Relaxed structures: P-4m2 CdZnTe2(112) [zincblende (110)] on R-3 BaSnF6(01-12)

2 cells of CdZnTe2(112) on 3 of BaSnF6(01-12), with [11-1] along [2-201]; the film is strained by +0.6% and −4.9% in the plane and +2.1% along its normal. The learned potential PET-MAD placed the film on the substrate, for up to three pairs of terminations. DFT then relaxed up to 6 Å on each side of the interface, with the rest of the substrate held and the rest of the film rigid, and the same atoms of each slab alone.

The interface (18 Ba, 20 Cd, 108 F, 18 Sn, 40 Te and 20 Zn atoms), relaxed in r2SCAN+rVV10:
224
Lattice="4.8797 7.32 0 -9.7594 7.32 0 0 0 56" pbc="T T F"
F -6.445 6.936 6.929
F -1.565 6.936 6.929
F 3.314 6.936 6.929
F 0.232 1.645 7.922
F -4.647 8.965 7.922
F 0.232 8.965 7.922
F -4.201 5.899 8.193
F 0.679 5.899 8.193
F -4.201 13.219 8.193
Sn -5.532 7.311 8.574
Sn -0.653 7.311 8.574
Sn 4.227 7.311 8.574
Ba -3.043 3.636 8.873
Ba 1.837 3.636 8.873
Ba -3.043 10.956 8.873
F -7.046 8.46 9.241
F -2.166 8.46 9.241
F 2.714 8.46 9.241
F -6.557 5.864 9.557
F -1.677 5.864 9.557
F 3.203 5.864 9.557
F -0.685 3.308 10.128
F -5.565 10.628 10.128
F -0.685 10.628 10.128
F 0.084 0.346 10.401
F -4.796 7.666 10.401
F 0.084 7.666 10.401
F -3.935 5.145 11.095
F 0.944 5.145 11.095
F -3.935 12.465 11.095
F -3.341 2.564 11.426
F 1.539 2.564 11.426
F -3.341 9.884 11.426
Ba -7.311 7.314 11.845
Ba -2.431 7.314 11.845
Ba 2.449 7.314 11.845
Sn -0.016 3.664 11.965
Sn -4.896 10.984 11.965
Sn -0.016 10.984 11.965
F -1.595 4.735 12.447
F -6.475 12.055 12.447
F -1.595 12.055 12.447
F -0.954 2.158 12.816
F -5.834 9.478 12.816
F -0.954 9.478 12.816
F -4.951 6.905 13.299
F -0.071 6.905 13.299
F -4.951 14.225 13.299
F -4.203 4.075 13.757
F 0.676 4.075 13.757
F -4.203 11.395 13.757
F -8.2 8.822 14.24
F -3.32 8.822 14.24
F 1.56 8.822 14.24
F -7.577 6.233 14.6
F -2.698 6.233 14.6
F 2.182 6.233 14.6
Ba -1.832 3.66 15.113
Sn -9.151 7.32 15.113
Sn -4.272 7.32 15.113
Sn 0.608 7.32 15.113
Ba -6.712 10.98 15.113
Ba -1.832 10.98 15.113
F -0.966 1.087 15.626
F -5.846 8.407 15.626
F -0.966 8.407 15.626
F -5.223 5.818 15.985
F -0.343 5.818 15.985
F -5.223 13.138 15.985
F 0.54 3.245 16.468
F -4.34 10.565 16.468
F 0.54 10.565 16.468
F -8.472 7.735 16.926
F -3.593 7.735 16.926
F 1.287 7.735 16.926
F -2.71 5.162 17.409
F 2.17 5.162 17.409
F -2.71 12.482 17.409
F -2.087 2.573 17.769
F -6.967 9.893 17.769
F -2.087 9.893 17.769
Sn -3.661 3.66 18.282
Sn 1.219 3.66 18.282
Ba -6.101 7.32 18.282
Ba -1.221 7.32 18.282
Ba 3.659 7.32 18.282
Sn -3.661 10.98 18.282
F -5.235 4.747 18.795
F -0.356 4.747 18.795
F -5.235 12.067 18.795
F 0.267 2.158 19.154
F -4.613 9.478 19.154
F 0.267 9.478 19.154
F -8.609 6.905 19.637
F -3.729 6.905 19.637
F 1.15 6.905 19.637
F -2.982 4.075 20.095
F 1.898 4.075 20.095
F -2.982 11.395 20.095
F -7.001 8.814 20.623
F -2.113 8.835 20.623
F 2.78 8.805 20.611
F -1.461 6.264 20.891
F -6.378 6.226 20.964
F 3.413 6.231 20.962
Sn -7.948 7.3 21.447
Sn -3.042 7.304 21.434
Ba -0.617 3.651 21.482
Sn 1.83 7.3 21.45
Ba -5.496 10.97 21.517
Ba -0.578 10.96 21.518
F 0.263 1.078 22.008
F -4.616 8.398 21.95
F 0.263 8.363 21.977
F -4.035 5.823 22.257
F 0.913 5.787 22.296
F -4.043 13.152 22.332
F 1.854 3.237 22.891
F -3.074 3.254 22.89
F -3.206 10.576 22.948
F 2.507 7.649 23.293
F -7.279 7.665 23.281
F -2.42 7.659 23.276
F -1.473 5.165 23.464
F -6.35 5.075 23.798
F -0.882 9.798 23.993
F -6.287 12.419 24.019
F -0.822 2.68 24.237
F -5.729 9.866 24.309
Ba -4.943 7.313 24.495
Ba -0.109 7.253 24.576
Ba 4.835 7.34 24.559
Sn -2.395 3.838 24.697
Sn -2.386 10.881 24.73
Sn -7.36 10.904 24.768
F 0.943 4.859 25.028
F -3.983 4.961 24.963
F -3.699 12.241 25.261
F -8.19 9.23 25.394
F -3.175 9.194 25.397
F 1.617 9.555 25.426
F -1.608 5.132 25.978
F -1.277 10.997 26.364
F -6.873 11.263 26.636
Te -1.017 2.719 27.867
Te -6.299 6.714 27.862
Te 1.137 6.895 28.062
Te -4.037 10.666 28.241
Cd 1.303 4.155 28.396
Zn -1.599 11.471 28.399
Cd -4.004 7.998 28.744
Zn 3.428 7.73 28.874
Cd -2.266 3.856 30.105
Te -0.051 10.312 30.201
Cd -7.229 7.665 30.341
Zn 0.028 7.656 30.345
Te -2.396 6.671 30.522
Zn -4.829 11.196 30.634
Te -4.88 13.857 30.593
Te -7.314 10.432 30.692
Te 1.148 6.676 32.581
Te -1.288 3.208 32.739
Zn -3.594 7.573 32.733
Te -3.585 10.217 32.708
Cd -1.014 11.314 32.653
Zn 1.186 4.025 32.805
Te -6.077 6.783 32.782
Cd 3.703 7.763 32.817
Te -2.466 6.642 34.908
Te -7.345 10.302 34.908
Zn -2.377 3.998 35.019
Zn -7.257 7.658 35.019
Cd 0.109 7.665 34.996
Cd -4.771 11.325 34.996
Te 0.045 10.461 35.112
Te -4.834 14.121 35.112
Te -1.224 3.015 37.191
Te -6.103 6.675 37.191
Cd 1.351 4.038 37.279
Cd -3.529 7.698 37.279
Zn 3.745 7.691 37.301
Zn -1.135 11.351 37.301
Te 1.288 6.834 37.395
Te -3.592 10.494 37.395
Te 0.019 10.368 39.474
Te -4.861 14.028 39.474
Cd -2.287 4.071 39.562
Cd -7.166 7.731 39.562
Zn 0.107 7.724 39.584
Zn -4.773 11.384 39.584
Te -2.35 6.867 39.678
Te -7.23 10.527 39.678
Te 1.261 6.742 41.757
Cd 3.835 7.765 41.844
Te -3.619 10.402 41.757
Cd -1.045 11.425 41.844
Zn 1.349 4.098 41.867
Zn -3.53 7.758 41.867
Te -1.108 3.24 41.961
Te -5.988 6.9 41.961
Te -2.377 6.775 44.039
Te -7.257 10.435 44.039
Zn -2.288 4.131 44.15
Zn -7.168 7.791 44.15
Cd 0.197 7.798 44.127
Cd -4.682 11.458 44.127
Te 0.126 10.591 44.268
Te -4.754 14.251 44.268
Te -1.091 3.114 46.266
Te -5.971 6.774 46.266
Cd 1.512 4.098 46.522
Te 1.378 6.924 46.486
Cd -3.367 7.758 46.522
Zn 3.844 7.79 46.507
Te -3.502 10.584 46.486
Zn -1.035 11.45 46.507
Cd -2.581 4.459 48.146
Cd -7.461 8.119 48.146
Zn -0.166 8.17 48.14
Zn -5.045 11.829 48.14
Te -0.121 10.646 48.832
Te -5.001 14.306 48.832
Te -2.298 7.047 49.023
Te -7.178 10.707 49.023

The strained slab of P-4m2 CdZnTe2(112) [zincblende (110)] alone (20 Cd, 40 Te and 20 Zn atoms), relaxed in r2SCAN+rVV10:
80
Lattice="4.8797 7.32 0 -9.7594 7.32 0 0 0 34.56" pbc="T T F"
Te -1.325 2.936 6.688
Te -6.204 6.596 6.687
Te 1.001 6.951 6.896
Te -3.879 10.611 6.895
Cd 0.909 4.288 7.569
Cd -3.971 7.948 7.568
Zn 3.298 7.865 7.604
Zn -1.582 11.526 7.603
Cd -2.339 3.912 9.11
Cd -7.218 7.571 9.11
Zn 0.034 7.589 9.249
Zn -4.845 11.249 9.249
Te -0.065 10.255 9.263
Te -4.944 13.915 9.265
Te -2.418 6.714 9.471
Te -7.298 10.373 9.472
Te 1.184 6.628 11.464
Te -3.696 10.289 11.464
Te -1.233 3.16 11.632
Zn 1.244 3.979 11.625
Te -6.113 6.82 11.632
Zn -3.636 7.639 11.625
Cd 3.751 7.695 11.611
Cd -1.129 11.354 11.609
Te -2.463 6.646 13.758
Cd 0.111 7.669 13.845
Te -7.343 10.306 13.758
Cd -4.769 11.329 13.845
Zn -2.375 4.002 13.868
Zn -7.254 7.662 13.868
Te 0.048 10.465 13.962
Te -4.832 14.125 13.962
Te -1.221 3.019 16.04
Te -6.101 6.679 16.04
Cd 1.353 4.042 16.128
Cd -3.527 7.702 16.128
Te 1.29 6.838 16.244
Zn 3.747 7.695 16.151
Te -3.59 10.498 16.244
Zn -1.133 11.355 16.151
Te 0.021 10.372 18.323
Te -4.859 14.032 18.323
Cd -2.284 4.075 18.411
Cd -7.164 7.735 18.411
Zn 0.109 7.728 18.434
Zn -4.77 11.388 18.434
Te -2.348 6.871 18.527
Te -7.227 10.531 18.527
Te 1.263 6.746 20.606
Te -3.617 10.405 20.606
Zn 1.352 4.102 20.716
Zn -3.528 7.762 20.716
Cd 3.837 7.769 20.694
Cd -1.042 11.428 20.694
Te -1.106 3.244 20.81
Te -5.985 6.904 20.81
Te -2.375 6.779 22.889
Te -7.254 10.439 22.889
Zn -2.286 4.135 22.999
Zn -7.166 7.795 22.999
Cd 0.2 7.802 22.977
Cd -4.68 11.462 22.977
Te 0.128 10.595 23.117
Te -4.751 14.255 23.117
Te -1.088 3.118 25.115
Te -5.968 6.778 25.115
Te 1.38 6.928 25.336
Te -3.5 10.588 25.336
Cd 1.515 4.102 25.371
Cd -3.365 7.762 25.371
Zn 3.847 7.794 25.356
Zn -1.033 11.454 25.356
Cd -2.579 4.463 26.996
Cd -7.459 8.123 26.996
Zn -0.163 8.174 26.989
Zn -5.043 11.834 26.989
Te -0.119 10.65 27.681
Te -4.998 14.31 27.681
Te -2.296 7.051 27.873
Te -7.176 10.711 27.873
